Relaxed structures from a DFT study of cyclo[CH2CHCHCHCHCH] adsorbed on Si-terminated Mo3Si(110)

They can include metastable forms and reference structures, such as a clean host or a free molecule. Learned potentials proposed many of the starting structures, and made any amorphous part.

A slab (C6H7Mo48Si24), relaxed in rev-vdW-DF2 with the first 32 atoms held:
85
Lattice="11.9807 0 0 -3.9936 11.2955 0 0 0 22.5" pbc="T T F"
Si 5.99 0 6
Si 9.984 1.412 6
Si 1.997 2.824 6
Si 5.99 4.236 6
Si -1.997 5.648 6
Si 1.997 7.06 6
Si 5.99 8.472 6
Si -1.997 9.884 6
Mo 0.499 0.706 6.865
Mo 3.494 0.706 6.865
Mo -0.499 3.53 6.865
Mo 8.486 3.53 6.865
Mo 4.493 6.354 6.865
Mo 7.488 6.354 6.865
Mo 0.499 9.178 6.865
Mo 3.494 9.178 6.865
Mo 7.987 0.706 7.729
Mo 5.99 2.118 7.729
Mo 3.994 3.53 7.729
Mo 1.997 4.942 7.729
Mo 0 6.354 7.729
Mo -1.997 7.766 7.729
Mo 7.987 9.178 7.729
Mo 5.99 10.589 7.729
Mo 1.498 2.118 8.594
Mo 10.483 2.118 8.594
Mo 6.489 4.942 8.594
Mo 9.485 4.942 8.594
Mo 2.496 7.766 8.594
Mo 5.491 7.766 8.594
Mo -1.498 10.589 8.594
Mo 1.498 10.589 8.594
Si -0.002 0.015 9.434
Si 3.986 1.4 9.438
Si 8.01 2.827 9.432
Si -0.004 4.227 9.427
Si 3.999 5.655 9.422
Si 7.97 7.06 9.436
Si 0.012 8.489 9.443
Si 3.997 9.889 9.427
Mo 6.565 0.772 10.305
Mo 5.426 3.448 10.314
Mo 2.554 3.614 10.319
Mo 1.439 6.272 10.319
Mo -1.43 6.439 10.307
Mo -2.574 9.117 10.315
Mo 6.525 9.3 10.341
Mo 9.441 0.604 10.4
Mo 0.012 2.133 11.144
Mo 9.998 3.556 11.14
Mo 7.989 4.945 11.148
Mo 5.98 6.329 11.147
Mo 3.977 7.751 11.143
Mo 0.006 10.594 11.145
Mo 1.998 0.708 11.165
Mo 2.014 9.193 11.175
Mo 7.521 2.219 12.04
Mo 4.442 2.059 12.109
Mo 0.458 4.878 12.106
Mo 3.538 5.01 12.098
Mo 8.446 7.673 12.065
Mo -0.457 7.816 12.106
Mo 7.638 10.738 12.209
Mo 4.384 10.408 12.284
Si 6.056 8.453 12.612
Si 6.018 0.102 12.679
Si 9.969 1.494 12.716
Si 2.042 2.89 12.691
Si 5.939 4.167 12.684
Si -1.944 5.712 12.683
Si 1.951 7 12.69
Si -1.993 9.806 12.684
C 5.666 9.568 14.367
C 7.04 10.105 14.542
C 4.541 10.534 14.47
C 11.276 0.174 14.581
C 10.149 1.156 14.607
H 0.311 0.523 14.786
H 7.827 9.403 14.815
H 5.485 8.621 14.908
H 3.633 10.058 14.865
H 8.031 1.25 15.074
H 10.444 2.091 15.107
C 8.873 0.543 15.177
H 9.012 0.351 16.262

A slab (C6H7Mo48Si24), relaxed in rev-vdW-DF2 with the first 32 atoms held:
85
Lattice="11.9807 0 0 -3.9936 11.2955 0 0 0 22.5" pbc="T T F"
Si 5.99 0 6
Si 9.984 1.412 6
Si 1.997 2.824 6
Si 5.99 4.236 6
Si -1.997 5.648 6
Si 1.997 7.06 6
Si 5.99 8.472 6
Si -1.997 9.884 6
Mo 0.499 0.706 6.865
Mo 3.494 0.706 6.865
Mo -0.499 3.53 6.865
Mo 8.486 3.53 6.865
Mo 4.493 6.354 6.865
Mo 7.488 6.354 6.865
Mo 0.499 9.178 6.865
Mo 3.494 9.178 6.865
Mo 7.987 0.706 7.729
Mo 5.99 2.118 7.729
Mo 3.994 3.53 7.729
Mo 1.997 4.942 7.729
Mo 0 6.354 7.729
Mo -1.997 7.766 7.729
Mo 7.987 9.178 7.729
Mo 5.99 10.589 7.729
Mo 1.498 2.118 8.594
Mo 10.483 2.118 8.594
Mo 6.489 4.942 8.594
Mo 9.485 4.942 8.594
Mo 2.496 7.766 8.594
Mo 5.491 7.766 8.594
Mo -1.498 10.589 8.594
Mo 1.498 10.589 8.594
Si 0.002 0.013 9.432
Si 3.991 1.397 9.437
Si 7.999 2.837 9.437
Si -0.004 4.244 9.434
Si 3.994 5.665 9.428
Si 7.989 7.038 9.431
Si 0.008 8.468 9.418
Si 3.981 9.875 9.434
Mo 9.422 0.628 10.32
Mo 6.551 0.785 10.319
Mo 5.443 3.439 10.313
Mo 2.544 3.611 10.304
Mo -2.545 9.091 10.3
Mo 6.537 9.268 10.313
Mo 1.43 6.276 10.379
Mo -1.421 6.431 10.379
Mo 1.989 0.702 11.127
Mo 5.99 6.354 11.147
Mo 3.998 7.773 11.148
Mo -0.006 2.121 11.162
Mo 9.982 3.529 11.167
Mo 7.981 4.935 11.163
Mo 1.992 9.18 11.163
Mo -0.009 10.58 11.163
Mo 3.589 5.001 12.026
Mo 8.389 7.718 12.04
Mo 4.459 2.048 12.104
Mo 7.534 2.176 12.112
Mo 4.439 10.527 12.104
Mo 7.512 10.655 12.105
Mo 0.44 4.748 12.185
Mo -0.412 7.963 12.168
Si 6.033 0.068 12.69
Si 9.934 1.35 12.692
Si 2.082 2.829 12.658
Si 5.947 4.164 12.686
Si 9.946 5.7 12.721
Si 2.028 7.06 12.739
Si 6.018 8.54 12.685
Si -2.093 9.863 12.664
C -0.651 7.483 14.368
C -0.175 5.007 14.54
C -1.228 6.064 14.475
C 1.178 5.288 14.619
C 1.712 6.683 14.63
H -0.504 3.978 14.728
H -1.399 8.177 14.774
H 1.865 4.48 14.867
C 0.653 7.655 15.146
H 1.011 8.695 15.063
H 2.663 6.736 15.183
H -1.964 5.934 15.291
H 0.484 7.453 16.227

A slab (C6H7Mo48Si24), relaxed in rev-vdW-DF2 with the first 32 atoms held:
85
Lattice="11.9807 0 0 -3.9936 11.2955 0 0 0 22.5" pbc="T T F"
Si 5.99 0 6
Si 9.984 1.412 6
Si 1.997 2.824 6
Si 5.99 4.236 6
Si -1.997 5.648 6
Si 1.997 7.06 6
Si 5.99 8.472 6
Si -1.997 9.884 6
Mo 0.499 0.706 6.865
Mo 3.494 0.706 6.865
Mo -0.499 3.53 6.865
Mo 8.486 3.53 6.865
Mo 4.493 6.354 6.865
Mo 7.488 6.354 6.865
Mo 0.499 9.178 6.865
Mo 3.494 9.178 6.865
Mo 7.987 0.706 7.729
Mo 5.99 2.118 7.729
Mo 3.994 3.53 7.729
Mo 1.997 4.942 7.729
Mo 0 6.354 7.729
Mo -1.997 7.766 7.729
Mo 7.987 9.178 7.729
Mo 5.99 10.589 7.729
Mo 1.498 2.118 8.594
Mo 10.483 2.118 8.594
Mo 6.489 4.942 8.594
Mo 9.485 4.942 8.594
Mo 2.496 7.766 8.594
Mo 5.491 7.766 8.594
Mo -1.498 10.589 8.594
Mo 1.498 10.589 8.594
Si -0.002 0.015 9.434
Si 3.986 1.4 9.438
Si 8.01 2.828 9.432
Si -0.003 4.228 9.427
Si 3.999 5.655 9.423
Si 7.97 7.06 9.436
Si 0.011 8.489 9.443
Si 3.997 9.889 9.427
Mo 6.565 0.772 10.305
Mo 5.426 3.449 10.314
Mo 2.554 3.614 10.319
Mo 1.439 6.273 10.319
Mo -1.43 6.439 10.307
Mo -2.574 9.117 10.315
Mo 6.524 9.301 10.341
Mo 9.441 0.604 10.399
Mo 0.011 2.134 11.144
Mo 9.998 3.557 11.14
Mo 7.988 4.946 11.148
Mo 5.98 6.33 11.147
Mo 3.977 7.752 11.143
Mo 0.005 10.595 11.145
Mo 1.997 0.708 11.165
Mo 2.012 9.193 11.174
Mo 7.52 2.22 12.039
Mo 4.441 2.06 12.109
Mo 0.458 4.879 12.106
Mo 3.538 5.011 12.098
Mo 8.445 7.673 12.066
Mo -0.457 7.817 12.107
Mo 7.637 10.74 12.209
Mo 4.382 10.408 12.283
Si 6.056 8.456 12.613
Si 6.016 0.102 12.679
Si 9.968 1.494 12.715
Si 2.042 2.891 12.691
Si 5.939 4.168 12.684
Si -1.945 5.713 12.683
Si 1.951 7.001 12.69
Si -1.994 9.806 12.685
C 5.661 9.57 14.368
C 7.033 10.108 14.545
C 4.536 10.537 14.468
C 11.269 0.177 14.58
C 10.142 1.159 14.606
H 0.304 0.528 14.786
H 7.82 9.406 14.819
H 5.478 8.624 14.908
H 3.626 10.06 14.862
H 8.024 1.251 15.075
H 10.436 2.094 15.107
C 8.866 0.545 15.175
H 9.006 0.351 16.26

A slab (C6H7Mo48Si24), relaxed in rev-vdW-DF2 with the first 32 atoms held:
85
Lattice="11.9807 0 0 -3.9936 11.2955 0 0 0 22.5" pbc="T T F"
Si 5.99 0 6
Si 9.984 1.412 6
Si 1.997 2.824 6
Si 5.99 4.236 6
Si -1.997 5.648 6
Si 1.997 7.06 6
Si 5.99 8.472 6
Si -1.997 9.884 6
Mo 0.499 0.706 6.865
Mo 3.494 0.706 6.865
Mo -0.499 3.53 6.865
Mo 8.486 3.53 6.865
Mo 4.493 6.354 6.865
Mo 7.488 6.354 6.865
Mo 0.499 9.178 6.865
Mo 3.494 9.178 6.865
Mo 7.987 0.706 7.729
Mo 5.99 2.118 7.729
Mo 3.994 3.53 7.729
Mo 1.997 4.942 7.729
Mo 0 6.354 7.729
Mo -1.997 7.766 7.729
Mo 7.987 9.178 7.729
Mo 5.99 10.589 7.729
Mo 1.498 2.118 8.594
Mo 10.483 2.118 8.594
Mo 6.489 4.942 8.594
Mo 9.485 4.942 8.594
Mo 2.496 7.766 8.594
Mo 5.491 7.766 8.594
Mo -1.498 10.589 8.594
Mo 1.498 10.589 8.594
Si 0.018 0.006 9.445
Si 3.986 1.405 9.427
Si 8.002 2.84 9.444
Si -0.008 4.224 9.437
Si 3.999 5.655 9.421
Si 7.984 7.06 9.432
Si -0.006 8.494 9.428
Si 3.999 9.867 9.435
Mo 9.457 0.606 10.313
Mo 6.549 0.798 10.306
Mo 5.435 3.448 10.318
Mo 2.556 3.612 10.32
Mo 1.433 6.268 10.318
Mo -1.458 6.443 10.303
Mo 6.595 9.256 10.326
Mo -2.587 9.09 10.377
Mo 9.985 3.536 11.146
Mo 5.986 6.339 11.149
Mo 3.972 7.749 11.14
Mo 2 9.184 11.146
Mo 0.014 10.605 11.137
Mo 2.007 0.729 11.16
Mo -0.001 2.12 11.168
Mo 7.994 4.964 11.179
Mo -0.398 7.826 12.024
Mo 4.445 2.057 12.105
Mo 7.519 2.175 12.105
Mo 0.455 4.871 12.115
Mo 3.547 5.011 12.093
Mo 4.428 10.518 12.069
Mo 8.362 7.642 12.298
Mo 7.586 10.778 12.279
Si 5.97 8.53 12.587
Si 6.029 0.069 12.682
Si 9.904 1.389 12.679
Si 2.043 2.899 12.697
Si 5.947 4.17 12.691
Si -1.918 5.706 12.681
Si 1.956 6.987 12.686
Si -1.97 9.89 12.659
C 8.83 8.169 14.493
C 7.461 8.587 14.517
C -2.08 9.248 14.483
C 7.12 10.019 14.564
C -3.846 10.976 14.673
H 6.084 10.284 14.776
H -0.156 0.708 14.893
H -1.122 8.848 14.857
H 2.255 0.024 15.041
H 9.058 7.248 15.035
H 6.74 7.895 14.969
C -2.497 10.535 15.196
H -2.586 10.374 16.292

A slab (C6H7Mo48Si24), relaxed in rev-vdW-DF2 with the first 32 atoms held:
85
Lattice="11.9807 0 0 -3.9936 11.2955 0 0 0 22.5" pbc="T T F"
Si 5.99 0 6
Si 9.984 1.412 6
Si 1.997 2.824 6
Si 5.99 4.236 6
Si -1.997 5.648 6
Si 1.997 7.06 6
Si 5.99 8.472 6
Si -1.997 9.884 6
Mo 0.499 0.706 6.865
Mo 3.494 0.706 6.865
Mo -0.499 3.53 6.865
Mo 8.486 3.53 6.865
Mo 4.493 6.354 6.865
Mo 7.488 6.354 6.865
Mo 0.499 9.178 6.865
Mo 3.494 9.178 6.865
Mo 7.987 0.706 7.729
Mo 5.99 2.118 7.729
Mo 3.994 3.53 7.729
Mo 1.997 4.942 7.729
Mo 0 6.354 7.729
Mo -1.997 7.766 7.729
Mo 7.987 9.178 7.729
Mo 5.99 10.589 7.729
Mo 1.498 2.118 8.594
Mo 10.483 2.118 8.594
Mo 6.489 4.942 8.594
Mo 9.485 4.942 8.594
Mo 2.496 7.766 8.594
Mo 5.491 7.766 8.594
Mo -1.498 10.589 8.594
Mo 1.498 10.589 8.594
Si 0.011 0.006 9.432
Si 4.003 1.411 9.434
Si 7.981 2.83 9.418
Si -0.014 4.228 9.437
Si 4.01 5.654 9.428
Si 7.983 7.045 9.434
Si 0.008 8.487 9.437
Si 3.973 9.878 9.431
Mo 9.419 0.631 10.3
Mo 2.557 3.602 10.304
Mo 1.428 6.278 10.313
Mo -1.444 6.438 10.319
Mo -2.549 9.093 10.32
Mo 6.559 9.253 10.313
Mo 6.536 0.803 10.379
Mo 5.44 3.44 10.379
Mo -0.001 2.109 11.127
Mo 5.995 6.36 11.149
Mo 3.994 7.765 11.147
Mo 2.002 0.701 11.162
Mo 9.978 3.518 11.163
Mo 7.99 4.938 11.164
Mo 1.992 9.169 11.163
Mo 0 10.587 11.166
Mo 3.519 5.051 12.026
Mo 4.48 10.481 12.04
Mo 0.444 4.887 12.104
Mo 8.445 7.695 12.104
Mo -0.459 7.828 12.112
Mo 7.541 10.634 12.105
Mo 4.33 1.998 12.185
Mo 7.645 2.265 12.169
Si 9.996 1.314 12.665
Si 1.973 2.906 12.657
Si 5.98 4.264 12.74
Si -1.947 5.711 12.69
Si 1.944 6.995 12.686
Si 6.045 8.521 12.685
Si -2.038 9.815 12.692
Si 2.058 11.276 12.72
C 7.271 1.879 14.369
C 6.125 0.863 14.475
C 4.778 1.502 14.542
C 4.592 2.872 14.62
C 5.729 3.841 14.631
H 3.918 0.85 14.732
H 8.174 1.405 14.774
H 3.6 3.249 14.87
C 6.998 3.165 15.147
H 7.859 3.848 15.064
H 5.462 4.754 15.186
H 6.246 0.123 15.29
H 6.864 2.937 16.228
